Relaxed surfaces of Y2AsS (Pnma)

Miller indices refer to the conventional cell with roughly a = 6.9 Å, b = 4.0 Å, c = 13.6 Å. A slab's termination, or an adsorbate's site, needn't be the most stable one. Unless it was free, the lattice is the bulk crystal's, which may come from another functional.

A (101) slab with S4Y2 beyond the crystal's formula (16 As, 20 S and 34 Y atoms), relaxed in r2SCAN:
70
Lattice="7.9763 0 0 0 15.3529 0 0 0 30.9726" pbc="T T F"
Y 6.979 13.024 8.244
S 6.979 0.103 9.003
S 2.991 0.194 9.079
S 1.124 12.294 9.322
S 4.857 12.295 9.321
Y 6.979 2.445 10.219
Y 2.994 2.464 10.209
S 6.979 5.118 10.341
S 2.991 5.153 10.351
Y 1.064 14.645 10.809
Y 4.919 14.646 10.809
Y 0.995 6.918 11.087
Y 4.986 6.918 11.088
As 2.99 8.941 11.116
As 6.979 8.947 11.095
Y 0.996 10.88 11.568
Y 4.985 10.877 11.562
As 0.999 2.076 12.136
As 4.985 2.08 12.141
As 2.989 13.346 12.598
As 6.982 13.364 12.578
Y 2.991 4.376 13.025
Y 6.978 4.361 13.009
Y 2.993 0.787 13.849
Y 6.979 0.765 13.816
As 0.993 6.228 13.938
As 4.988 6.228 13.938
Y 2.99 8.384 13.977
Y 6.98 8.388 13.972
S 0.995 10.268 14.25
S 4.987 10.266 14.246
Y 0.999 12.944 14.605
Y 4.984 12.943 14.589
S 2.982 3.096 15.386
S 6.988 3.082 15.377
S 0.989 0.073 15.596
S 4.994 0.06 15.586
Y 2.992 5.565 16.384
Y 6.977 5.564 16.368
S 2.989 8.242 16.727
S 6.982 8.24 16.723
Y 0.996 10.12 17
Y 4.987 10.124 16.995
As 2.988 12.281 17.034
As 6.983 12.281 17.035
Y 4.984 2.368 17.124
Y 0.998 2.39 17.157
Y 4.985 14.132 17.948
Y 0.998 14.147 17.963
As 0.994 5.144 18.394
As 4.987 5.162 18.374
As 2.991 1.076 18.832
As 6.978 1.079 18.836
Y 2.992 7.632 19.411
Y 6.98 7.628 19.405
As 0.997 9.561 19.878
As 4.986 9.567 19.857
Y 2.99 11.59 19.885
Y 6.981 11.59 19.886
Y 3.057 3.863 20.163
Y 6.912 3.863 20.164
S 0.997 13.39 20.632
S 4.986 13.356 20.622
Y 0.998 0.71 20.754
Y 4.983 0.691 20.764
S 3.119 6.214 21.652
S 6.852 6.215 21.651
S 4.985 2.962 21.894
S 0.997 3.053 21.969
Y 0.997 5.484 22.728

A (101) slab with S2Y2 beyond the crystal's formula (8 As, 10 S and 18 Y atoms), relaxed in r2SCAN:
36
Lattice="3.9881 0 0 0 15.3529 0 0 0 30.9726" pbc="T T F"
Y 2.991 13.217 7.914
S 2.991 0.153 9
S 0.997 12.257 9.272
Y 2.991 2.47 10.222
S 2.991 5.142 10.359
Y 0.997 14.682 10.85
Y 0.997 6.929 11.089
As 2.991 8.962 11.102
Y 0.997 10.871 11.629
As 0.997 2.08 12.135
As 2.991 13.328 12.563
Y 2.991 4.366 13.02
Y 2.991 0.751 13.796
As 0.997 6.224 13.942
Y 2.991 8.384 13.972
S 0.997 10.267 14.264
Y 0.997 12.951 14.6
S 2.991 3.076 15.385
S 0.997 0.079 15.587
Y 2.991 5.557 16.373
S 2.991 8.241 16.708
Y 0.997 10.124 17.001
As 2.991 12.284 17.03
Y 0.997 2.404 17.176
Y 0.997 14.142 17.953
As 0.997 5.181 18.409
As 2.991 1.075 18.837
Y 2.991 7.637 19.344
As 0.997 9.546 19.87
Y 2.991 11.579 19.884
Y 2.991 3.826 20.123
S 0.997 13.367 20.613
Y 0.997 0.686 20.751
S 2.991 6.251 21.701
S 0.997 3.002 21.973
Y 0.997 5.291 23.059

A (101) slab (8 As, 8 S and 16 Y atoms), relaxed in r2SCAN:
32
Lattice="3.9881 0 0 0 15.3529 0 0 0 27.9717" pbc="T T F"
S 2.991 0.072 7.669
Y 2.991 2.47 8.665
S 2.991 5.165 8.832
Y 0.997 14.792 9.368
Y 0.997 6.968 9.569
As 2.991 9.031 9.579
Y 0.997 10.895 10.258
As 0.997 2.107 10.634
As 2.991 13.268 11.005
Y 2.991 4.379 11.496
Y 2.991 0.787 12.364
As 0.997 6.233 12.426
Y 2.991 8.393 12.45
S 0.997 10.265 12.798
Y 0.997 12.953 13.131
S 2.991 3.099 13.865
S 0.997 0.056 14.106
Y 2.991 5.556 14.84
S 2.991 8.244 15.173
Y 0.997 10.115 15.521
As 2.991 12.275 15.546
Y 0.997 2.368 15.608
Y 0.997 14.129 16.476
As 0.997 5.24 16.967
As 2.991 1.048 17.337
Y 2.991 7.614 17.714
As 0.997 9.477 18.392
Y 2.991 11.54 18.403
Y 2.991 3.716 18.604
S 0.997 13.343 19.14
Y 0.997 0.686 19.307
S 0.997 3.083 20.303
